Relaxed crystal structures

Li2PdCl4 (Cmce), relaxed in r2SCAN:
{"group": "Cmce", "cell": {"a": 9.833, "b": 7.499, "c": 7.501}, "sites": [["Li", "8e", 0.25, 0.2494, 0.25], ["Pd", "4a", 0, 0, 0], ["Cl", "8d", 0.2378, 0, 0], ["Cl", "8f", 0, 0.2205, 0.7809]]}

Li6ZnCl8 (Fm-3m), relaxed in r2SCAN:
{"group": "Fm-3m", "cell": {"a": 10.236}, "sites": [["Li", "24d", 0, 0.25, 0.25], ["Zn", "4a", 0, 0, 0], ["Cl", "8c", 0.25, 0.25, 0.25], ["Cl", "24e", 0.2405, 0, 0]]}

Li2Mg3Cl8 (C2/m), relaxed in r2SCAN:
{"group": "C2/m", "cell": {"a": 12.055, "b": 7.237, "c": 6.348, "beta": 95.58}, "sites": [["Li", "4i", 0.2871, 0, 0.9385], ["Mg", "2a", 0, 0, 0], ["Mg", "4h", 0, 0.2553, 0.5], ["Cl", "4i", 0.1111, 0, 0.3482], ["Cl", "4i", 0.3841, 0, 0.6302], ["Cl", "8j", 0.123, 0.2361, 0.8504]]}

Li2Mg3Cl8 (R-3m), relaxed in r2SCAN:
{"group": "R-3m", "cell": {"a": 7.401, "c": 17.851}, "sites": [["Li", "6c", 0, 0, 0.1106], ["Mg", "9e", 0.5, 0, 0], ["Cl", "6c", 0, 0, 0.2523], ["Cl", "18h", 0.1763, 0.8237, 0.0762]]}

CsLiCl2 (C2/c), relaxed in r2SCAN:
{"group": "C2/c", "cell": {"a": 7.247, "b": 13.67, "c": 9.766, "beta": 97.29}, "sites": [["Cs", "8f", 0.2231, 0.0963, 0.4362], ["Li", "8f", 0.2411, 0.1983, 0.8658], ["Cl", "4e", 0, 0.3121, 0.25], ["Cl", "4e", 0, 0.8946, 0.25], ["Cl", "8f", 0.2006, 0.3663, 0.9099]]}

LiAg2Cl3 (Cmc21), relaxed in r2SCAN:
{"group": "Cmc2_1", "cell": {"a": 12.156, "b": 7.252, "c": 6.617}, "sites": [["Li", "4a", 0, 0.1646, 0], ["Ag", "8b", 0.1576, 0.3294, 0.5009], ["Cl", "4a", 0, 0.1321, 0.3541], ["Cl", "8b", 0.1573, 0.3276, 0.8956]]}

LiAg2Cl3 (P-3m1), relaxed in r2SCAN:
{"group": "P-3m1", "cell": {"a": 3.793, "c": 9.609}, "sites": [["Li", "1a", 0, 0, 0], ["Ag", "2d", "1/3", "2/3", 0.6748], ["Cl", "2d", "1/3", "2/3", 0.148], ["Cl", "1b", 0, 0, 0.5]]}
